Relaxed structures: CsYLuF7

In CsYLuF7, every Cs atom was replaced by Li, Na, K or Rb. Each began in the structure of CsYLuF7, and the atoms and the lattice relaxed within its symmetry.

CsYLuF7 (Amm2), relaxed in r2SCAN+D3(BJ):
{"group": "Amm2", "cell": {"a": 4.341, "b": 6.92, "c": 11.417}, "sites": [["Cs", "2a", 0, 0, 0.0004], ["F", "2a", 0, 0, 0.2984], ["F", "2a", 0, 0, 0.6997], ["F", "2b", 0.5, 0, 0.5023], ["F", "4e", 0.5, 0.186, 0.8511], ["F", "4e", 0.5, 0.1919, 0.1479], ["Lu", "2b", 0.5, 0, 0.6923], ["Y", "2b", 0.5, 0, 0.3089]]}

LiYLuF7 (Amm2), unstable to distortion according to a learned potential, relaxed in PBEsol:
{"group": "Amm2", "cell": {"a": 4.241, "b": 6.863, "c": 11.221}, "sites": [["F", "2a", 0, 0, 0.2572], ["F", "2a", 0, 0, 0.6852], ["F", "2b", 0.5, 0, 0.4982], ["F", "4e", 0.5, 0.1849, 0.1383], ["F", "4e", 0.5, 0.1895, 0.8473], ["Li", "2a", 0, 0, 0.0898], ["Lu", "2b", 0.5, 0, 0.6912], ["Y", "2b", 0.5, 0, 0.3071]]}

NaYLuF7 (Amm2), unstable to distortion according to a learned potential, relaxed in PBEsol:
{"group": "Amm2", "cell": {"a": 4.251, "b": 6.893, "c": 11.09}, "sites": [["F", "2a", 0, 0, 0.2673], ["F", "2a", 0, 0, 0.6946], ["F", "2b", 0.5, 0, 0.5006], ["F", "4e", 0.5, 0.1885, 0.8534], ["F", "4e", 0.5, 0.1885, 0.1396], ["Lu", "2b", 0.5, 0, 0.6944], ["Na", "2a", 0, 0, 0.0504], ["Y", "2b", 0.5, 0, 0.3067]]}

KYLuF7 (Amm2), relaxed in PBEsol:
{"group": "Amm2", "cell": {"a": 4.28, "b": 6.912, "c": 11.091}, "sites": [["F", "2a", 0, 0, 0.2855], ["F", "2a", 0, 0, 0.7085], ["F", "2b", 0.5, 0, 0.5022], ["F", "4e", 0.5, 0.1867, 0.8568], ["F", "4e", 0.5, 0.1919, 0.1433], ["K", "2a", 0, 0, 0.0019], ["Lu", "2b", 0.5, 0, 0.6952], ["Y", "2b", 0.5, 0, 0.3065]]}

RbYLuF7 (Amm2), relaxed in PBEsol:
{"group": "Amm2", "cell": {"a": 4.301, "b": 6.913, "c": 11.207}, "sites": [["F", "2a", 0, 0, 0.2915], ["F", "2a", 0, 0, 0.7047], ["F", "2b", 0.5, 0, 0.5021], ["F", "4e", 0.5, 0.1864, 0.8546], ["F", "4e", 0.5, 0.1917, 0.1452], ["Lu", "2b", 0.5, 0, 0.694], ["Rb", "2a", 0, 0, 0.0008], ["Y", "2b", 0.5, 0, 0.3074]]}

RbYLuF7 (Amm2), relaxed in r2SCAN+D3(BJ):
{"group": "Amm2", "cell": {"a": 4.302, "b": 6.919, "c": 11.178}, "sites": [["F", "2a", 0, 0, 0.2889], ["F", "2a", 0, 0, 0.7064], ["F", "2b", 0.5, 0, 0.5024], ["F", "4e", 0.5, 0.1865, 0.8555], ["F", "4e", 0.5, 0.1925, 0.1443], ["Lu", "2b", 0.5, 0, 0.6945], ["Rb", "2a", 0, 0, 0.0009], ["Y", "2b", 0.5, 0, 0.3072]]}

RbYLuF7 (Amm2), held on the lattice of CsYLuF7, relaxed in r2SCAN:
{"group": "Amm2", "cell": {"a": 4.35, "b": 6.935, "c": 11.462}, "sites": [["F", "2a", 0, 0, 0.2957], ["F", "2a", 0, 0, 0.7017], ["F", "2b", 0.5, 0, 0.5024], ["F", "4e", 0.5, 0.1854, 0.8519], ["F", "4e", 0.5, 0.1912, 0.1473], ["Lu", "2b", 0.5, 0, 0.6926], ["Rb", "2a", 0, 0, 0.0005], ["Y", "2b", 0.5, 0, 0.3087]]}

RbYLuF7 (Amm2), held on the lattice of CsYLuF7, relaxed in PBEsol:
{"group": "Amm2", "cell": {"a": 4.333, "b": 6.918, "c": 11.405}, "sites": [["F", "2a", 0, 0, 0.2964], ["F", "2a", 0, 0, 0.7014], ["F", "2b", 0.5, 0, 0.5021], ["F", "4e", 0.5, 0.1856, 0.8521], ["F", "4e", 0.5, 0.1907, 0.1472], ["Lu", "2b", 0.5, 0, 0.6926], ["Rb", "2a", 0, 0, 0.0003], ["Y", "2b", 0.5, 0, 0.3085]]}
